Relaxed structures: Pm-3m AuZn(100) on Pnna GeAsSe(001)

10 cells of AuZn(100) on 2 of GeAsSe(001), with [03-1] along [100]; the film is strained by +2.6% and +2.5% in the plane and −4.5% along its normal. The learned potential PET-MAD placed the film on the substrate, for up to three pairs of terminations. DFT then relaxed up to 6 Å on each side of the interface, with the rest of the substrate held and the rest of the film rigid, and the same atoms of each slab alone.

The strained slab of Pm-3m AuZn(100) alone (40 Au and 40 Zn atoms), relaxed in r2SCAN+rVV10:
80
Lattice="10.1823 0 0 0 10.1889 0 0 0 24" pbc="T T F"
Au 6.375 2.649 6.707
Au 1.547 8.506 6.736
Zn 4.603 4.442 6.947
Zn 5.258 0.435 7.01
Zn 2.676 0.526 7.012
Zn 8.876 2.339 6.959
Zn 3.322 6.714 6.957
Zn 9.23 8.815 6.97
Zn 1.367 2.775 7.232
Zn 7.396 4.861 7.192
Zn 0.54 6.283 7.191
Zn 6.567 8.372 7.245
Au 7.602 0.388 8.171
Au 0.327 0.581 8.181
Au 3.877 2.333 8.302
Au 4.064 8.816 8.309
Au 9.66 4.242 8.443
Au 2.38 4.843 8.463
Au 5.558 6.296 8.461
Au 8.461 6.902 8.451
Zn 2.409 0.022 9.819
Zn 5.521 0.908 9.815
Zn 8.644 2.127 9.851
Zn 9.498 9.003 9.859
Zn 1.393 2.811 9.955
Zn 4.65 4.149 9.968
Zn 7.436 4.902 9.974
Zn 0.513 6.222 9.976
Zn 3.305 6.979 9.969
Zn 6.555 8.306 9.97
Au 7.567 0.076 11.33
Au 0.384 0.865 11.343
Au 3.533 2.001 11.326
Au 4.416 9.124 11.331
Au 6.518 2.92 11.388
Au 9.608 4.071 11.382
Au 2.422 4.936 11.396
Au 5.529 6.179 11.4
Au 8.528 7.051 11.384
Au 1.435 8.198 11.391
Zn 5.505 0.974 12.887
Zn 8.56 1.993 12.887
Zn 1.432 3.012 12.887
Zn 4.487 4.031 12.887
Zn 7.542 5.05 12.887
Zn 0.414 6.069 12.887
Zn 3.469 7.087 12.887
Zn 6.523 8.106 12.887
Zn 9.578 9.125 12.887
Zn 2.45 10.144 12.887
Au 0.414 0.974 14.354
Au 3.468 1.993 14.354
Au 6.523 3.012 14.354
Au 9.578 4.031 14.354
Au 2.45 5.05 14.354
Au 5.505 6.068 14.354
Au 8.559 7.087 14.354
Au 1.432 8.106 14.354
Au 4.487 9.125 14.354
Au 7.541 10.144 14.354
Zn 5.498 0.971 15.984
Zn 8.553 1.99 15.984
Zn 1.425 3.009 15.984
Zn 4.48 4.028 15.984
Zn 7.535 5.047 15.984
Zn 0.407 6.066 15.984
Zn 3.462 7.084 15.984
Zn 6.517 8.103 15.984
Zn 9.571 9.122 15.984
Zn 2.444 10.141 15.984
Au 0.404 0.968 17.302
Au 3.459 1.987 17.302
Au 6.513 3.006 17.302
Au 9.568 4.025 17.302
Au 2.44 5.044 17.302
Au 5.495 6.063 17.302
Au 8.55 7.082 17.302
Au 1.422 8.1 17.302
Au 4.477 9.119 17.302
Au 7.532 10.138 17.302

The interface (32 As, 40 Au, 32 Ge, 32 Se and 40 Zn atoms), relaxed in r2SCAN+rVV10:
176
Lattice="10.1823 0 0 0 10.1889 0 0 0 48" pbc="T T F"
Se 4.739 1.583 7.194
Se 9.83 1.583 7.194
Se 2.9 8.609 7.192
Se 7.992 8.609 7.192
As 2.148 4.232 7.47
As 7.239 4.232 7.47
As 0.402 5.965 7.468
As 5.493 5.965 7.468
Ge 3.823 0 8.676
Ge 8.914 0 8.676
Ge 1.03 2.556 8.868
Ge 6.122 2.556 8.868
Ge 1.521 7.64 8.87
Ge 6.612 7.64 8.87
Ge 3.821 5.096 9.072
Ge 8.912 5.096 9.072
As 2.145 0.879 10.268
As 7.237 0.879 10.268
As 0.406 9.315 10.274
As 5.497 9.315 10.274
Se 4.718 3.491 10.548
Se 9.809 3.491 10.548
Se 2.925 6.698 10.547
Se 8.016 6.698 10.547
Se 2.181 3.502 13.171
Se 7.272 3.502 13.171
Se 0.365 6.687 13.171
Se 5.456 6.687 13.171
As 4.691 0.873 13.406
As 9.783 0.873 13.406
As 2.945 9.316 13.406
As 8.037 9.316 13.406
Ge 1.273 5.094 14.656
Ge 6.364 5.094 14.656
Ge 3.595 2.547 14.832
Ge 8.687 2.547 14.832
Ge 4.041 7.642 14.832
Ge 9.133 7.642 14.832
Ge 1.273 0 15.008
Ge 6.364 0 15.008
As 4.691 4.222 16.258
As 9.783 4.222 16.258
As 2.945 5.967 16.258
As 8.037 5.967 16.258
Se 2.181 1.592 16.493
Se 7.272 1.592 16.493
Se 0.365 8.597 16.493
Se 5.456 8.597 16.493
Se 4.726 1.592 19.092
Se 9.818 1.592 19.092
Se 2.91 8.597 19.092
Se 8.002 8.597 19.092
As 2.146 4.222 19.327
As 7.237 4.222 19.327
As 0.4 5.967 19.327
As 5.491 5.967 19.327
Ge 3.818 0 20.578
Ge 8.909 0 20.578
Ge 1.05 2.547 20.754
Ge 6.141 2.547 20.754
Ge 1.496 7.642 20.754
Ge 6.587 7.642 20.754
Ge 3.818 5.094 20.929
Ge 8.909 5.094 20.929
As 2.146 0.873 22.18
As 7.237 0.873 22.18
As 0.4 9.316 22.18
As 5.491 9.316 22.18
Se 4.726 3.502 22.415
Se 9.818 3.502 22.415
Se 2.91 6.687 22.415
Se 8.002 6.687 22.415
Se 7.285 3.5 24.997
Se 0.317 6.664 24.986
Se 2.082 3.528 25.066
Se 5.493 6.631 25.093
As 9.77 0.829 25.194
As 4.631 0.871 25.189
As 2.945 9.254 25.2
As 8.007 9.321 25.183
Ge 3.493 2.479 26.649
Ge 8.787 2.585 26.633
Ge 6.369 4.997 26.576
Ge 1.214 5.154 26.561
Ge 8.978 7.552 26.621
Ge 4.082 7.672 26.687
Ge 6.365 0.05 26.767
Ge 1.217 10.083 26.778
As 4.588 4.119 28.106
As 2.992 5.991 28.108
Se 7.216 1.724 28.264
As 9.823 4.272 28.255
As 7.94 5.878 28.271
Se 0.355 8.411 28.266
Se 2.194 1.382 28.36
Se 5.416 8.757 28.388
Au 8.459 1.248 30.612
Au 0.918 2.467 30.637
Au 4.47 3.322 30.59
Au 3.009 6.589 30.618
Au 6.499 7.368 30.638
Au 9.159 8.584 30.633
Au 7.217 4.539 30.669
Au 0.244 5.363 30.692
Au 5.048 0.469 30.751
Au 2.404 9.426 30.791
Zn 2.345 4.313 31.882
Zn 5.115 5.551 31.927
Zn 0.278 0.292 31.98
Zn 3.043 1.533 31.98
Zn 6.438 2.338 32
Zn 1.003 7.542 32.026
Zn 4.426 8.366 32.008
Zn 7.144 9.565 31.971
Zn 9.142 3.411 32.067
Zn 8.473 6.454 32.098
Au 4.337 3.44 33.508
Au 3.091 6.427 33.502
Au 5.192 0.298 33.636
Au 8.313 1.295 33.578
Au 1.118 2.425 33.6
Au 7.185 4.502 33.618
Au 0.253 5.333 33.607
Au 6.352 7.45 33.621
Au 9.294 8.585 33.604
Au 2.221 9.584 33.658
Zn 4.212 8.419 35.046
Zn 0.154 0.379 35.1
Zn 3.225 1.452 35.056
Zn 6.27 2.369 35.065
Zn 9.259 3.393 35.072
Zn 2.258 4.393 35.084
Zn 5.179 5.485 35.078
Zn 8.371 6.458 35.076
Zn 1.158 7.483 35.063
Zn 7.27 9.519 35.103
Au 5.245 0.352 36.583
Au 8.3 1.371 36.583
Au 1.173 2.389 36.583
Au 4.227 3.408 36.583
Au 7.282 4.427 36.583
Au 0.154 5.446 36.583
Au 3.209 6.465 36.583
Au 6.264 7.484 36.583
Au 9.318 8.503 36.583
Au 2.191 9.522 36.583
Zn 0.154 0.354 38.011
Zn 3.208 1.373 38.011
Zn 6.263 2.392 38.011
Zn 9.318 3.411 38.011
Zn 2.19 4.429 38.011
Zn 5.245 5.448 38.011
Zn 8.3 6.467 38.011
Zn 1.172 7.486 38.011
Zn 4.227 8.505 38.011
Zn 7.281 9.524 38.011
Au 5.243 0.352 39.608
Au 8.297 1.371 39.608
Au 1.17 2.39 39.608
Au 4.224 3.409 39.608
Au 7.279 4.428 39.608
Au 0.151 5.447 39.608
Au 3.206 6.466 39.608
Au 6.261 7.484 39.608
Au 9.316 8.503 39.608
Au 2.188 9.522 39.608
Zn 0.15 0.354 40.834
Zn 3.205 1.373 40.834
Zn 6.259 2.392 40.834
Zn 9.314 3.411 40.834
Zn 2.186 4.43 40.834
Zn 5.241 5.448 40.834
Zn 8.296 6.467 40.834
Zn 1.168 7.486 40.834
Zn 4.223 8.505 40.834
Zn 7.278 9.524 40.834

The strained slab of Pm-3m AuZn(100) alone (40 Au and 40 Zn atoms), relaxed in r2SCAN+rVV10:
80
Lattice="10.1823 0 0 0 10.1889 0 0 0 24" pbc="T T F"
Au 7.387 5.014 6.894
Au 10.144 5.804 6.889
Au 2.726 6.622 6.896
Au 1.835 9.348 6.915
Au 8.45 1.162 6.985
Au 1.202 2.009 6.962
Au 4.051 3.044 7.024
Au 6.404 7.663 7.01
Au 9.243 8.553 6.991
Au 5.572 0.467 7.063
Zn 4.933 5.473 7.555
Zn 6.523 2.766 7.764
Zn 9.344 3.476 7.775
Zn 1.964 4.339 7.862
Zn 4.166 8.554 7.92
Zn 3.247 0.967 8.204
Zn 7.334 9.532 8.549
Zn 0.127 0.304 8.559
Zn 8.316 6.616 8.613
Zn 1.035 7.498 8.592
Au 4.269 3.576 9.796
Au 3.364 6.438 9.775
Au 8.205 1.517 9.914
Au 1.181 2.52 9.86
Au 7.3 4.319 9.851
Au 0.189 5.243 9.853
Au 6.131 7.439 9.925
Au 5.136 0.211 9.957
Au 2.243 9.49 9.997
Au 9.329 8.559 10.098
Zn 3.207 1.479 11.306
Zn 6.143 2.371 11.329
Zn 0.172 0.454 11.387
Zn 9.306 3.392 11.437
Zn 2.253 4.458 11.365
Zn 5.281 5.406 11.392
Zn 8.281 6.395 11.363
Zn 1.216 7.368 11.368
Zn 7.237 9.546 11.4
Zn 4.188 8.423 11.456
Au 5.236 0.337 12.898
Au 8.291 1.355 12.898
Au 1.163 2.374 12.898
Au 4.218 3.393 12.898
Au 7.273 4.412 12.898
Au 0.145 5.431 12.898
Au 3.2 6.45 12.898
Au 6.255 7.469 12.898
Au 9.309 8.488 12.898
Au 2.182 9.506 12.898
Zn 0.145 0.339 14.326
Zn 3.199 1.357 14.326
Zn 6.254 2.376 14.326
Zn 9.309 3.395 14.326
Zn 2.181 4.414 14.326
Zn 5.236 5.433 14.326
Zn 8.29 6.452 14.326
Zn 1.163 7.471 14.326
Zn 4.218 8.49 14.326
Zn 7.272 9.509 14.326
Au 5.234 0.337 15.923
Au 8.288 1.356 15.923
Au 1.161 2.375 15.923
Au 4.215 3.394 15.923
Au 7.27 4.413 15.923
Au 0.142 5.431 15.923
Au 3.197 6.45 15.923
Au 6.252 7.469 15.923
Au 9.306 8.488 15.923
Au 2.179 9.507 15.923
Zn 0.141 0.339 17.149
Zn 3.196 1.358 17.149
Zn 6.25 2.377 17.149
Zn 9.305 3.396 17.149
Zn 2.177 4.414 17.149
Zn 5.232 5.433 17.149
Zn 8.287 6.452 17.149
Zn 1.159 7.471 17.149
Zn 4.214 8.49 17.149
Zn 7.268 9.509 17.149
